Relaxed crystal structures

Ti3Nb3Sn2 (R32), relaxed in r2SCAN:
{"group": "R32", "cell": {"a": 7.442, "c": 9.16}, "sites": [["Ti", "9d", 0.7428, 0, 0], ["Nb", "9e", 0.2424, 0, 0.5], ["Sn", "6c", 0, 0, 0.2444]]}

Sc5MgCo4 (P4/mmm), relaxed in r2SCAN:
{"group": "P4/mmm", "cell": {"a": 3.158, "c": 17.246}, "sites": [["Sc", "1a", 0, 0, 0], ["Sc", "2g", 0, 0, 0.1812], ["Sc", "2g", 0, 0, 0.3611], ["Mg", "1d", 0.5, 0.5, 0.5], ["Co", "2h", 0.5, 0.5, 0.0913], ["Co", "2h", 0.5, 0.5, 0.2765]]}

Sc5MgCo4 (R-3m), relaxed in r2SCAN:
{"group": "R-3m", "cell": {"a": 4.56, "c": 28.291}, "sites": [["Mg", "3a", 0, 0, 0], ["Sc", "6c", 0, 0, 0.1064], ["Sc", "6c", 0, 0, 0.292], ["Sc", "3b", 0, 0, 0.5], ["Co", "6c", 0, 0, 0.1992], ["Co", "6c", 0, 0, 0.3997]]}

V3Ru4Si (P4/mmm), relaxed in r2SCAN:
{"group": "P4/mmm", "cell": {"a": 4.171, "c": 6.038}, "sites": [["Si", "1a", 0, 0, 0], ["V", "1c", 0.5, 0.5, 0], ["V", "1b", 0, 0, 0.5], ["V", "1d", 0.5, 0.5, 0.5], ["Ru", "4i", 0, 0.5, 0.2399]]}
